Relaxed point defects in In3GaO6 (Ia-3)

Each is one defect in a periodic cell, named by the atoms that it adds and removes. Nearby atoms may have rearranged, and its site needn't be the most stable one. Unless it was free, the lattice is the bulk crystal's, which may come from another functional.

One interstitial Zn atom (Ga8In24O48Zn, charge +2), loosely relaxed in r2SCAN:
81
Lattice="0 0 -9.9355 0 9.9355 0 9.9355 0 0" pbc="T T T"
In 2.502 7.796 -9.919
O 6.294 3.692 -9.069
O 1.319 6.222 -9.065
O 8.585 8.621 -9.083
O 3.491 1.311 -9.006
Zn 1.196 1.198 -8.742
O 5.85 6.302 -8.659
O 6.223 0.875 -8.621
O 9.092 1.324 -8.636
O 0.935 3.49 -8.629
O 3.723 4.155 -8.628
O 8.669 5.8 -8.616
O 4.133 8.608 -8.636
O 1.303 9.093 -8.619
In 4.949 2.5 -7.8
In 9.926 7.425 -7.792
In 7.077 4.972 -7.453
In 7.797 0.023 -7.439
In 2.14 4.949 -7.441
In 2.991 9.822 -7.309
In 5.004 7.42 -7.077
In 9.821 2.635 -6.949
O 1.313 0.938 -6.455
O 3.694 5.826 -6.297
O 9.082 8.641 -6.267
O 6.263 9.076 -6.291
O 4.157 1.312 -6.217
O 5.827 3.644 -6.247
O 8.614 4.185 -6.229
O 0.872 6.294 -6.25
O 8.609 1.306 -5.807
O 1.313 3.725 -5.784
O 6.304 6.243 -5.824
O 3.711 8.615 -5.758
In 2.501 2.141 -4.993
Ga 4.974 4.974 -4.967
In 2.487 7.078 -4.97
In 7.455 7.81 -4.97
Ga 9.91 9.933 -4.958
Ga 5.009 0.002 -4.934
In 7.42 2.864 -4.936
Ga 0.003 5.007 -4.932
O 6.302 1.282 -4.091
O 3.645 3.694 -4.115
O 8.606 6.254 -4.107
O 1.323 8.671 -4.141
O 0.876 1.32 -3.719
O 9.075 3.65 -3.678
O 4.115 6.305 -3.698
O 5.835 8.606 -3.687
O 3.692 0.872 -3.646
O 6.243 4.117 -3.637
O 1.282 5.851 -3.639
O 8.652 9.08 -3.641
In 4.972 2.488 -2.863
In 9.927 7.44 -2.886
In 2.863 5.004 -2.521
In 7.811 4.972 -2.487
In 2.149 9.927 -2.516
In 7.055 9.928 -2.5
In 0.022 2.502 -2.145
In 4.971 7.455 -2.131
O 8.622 0.858 -1.355
O 5.802 1.324 -1.271
O 4.184 3.711 -1.327
O 1.304 4.135 -1.333
O 6.253 5.833 -1.336
O 9.078 6.3 -1.289
O 0.86 8.585 -1.321
O 3.674 9.081 -1.301
O 8.64 3.674 -0.859
O 3.65 6.262 -0.864
O 6.299 8.651 -0.861
O 1.323 1.304 -0.847
Ga 9.694 9.691 -0.248
In 2.633 2.991 -0.12
In 7.425 2.149 -0.014
Ga 5.006 5.008 -0.004
Ga 9.933 4.982 -0.029
In 7.439 7.055 -0.014
Ga 4.981 9.911 -0.007
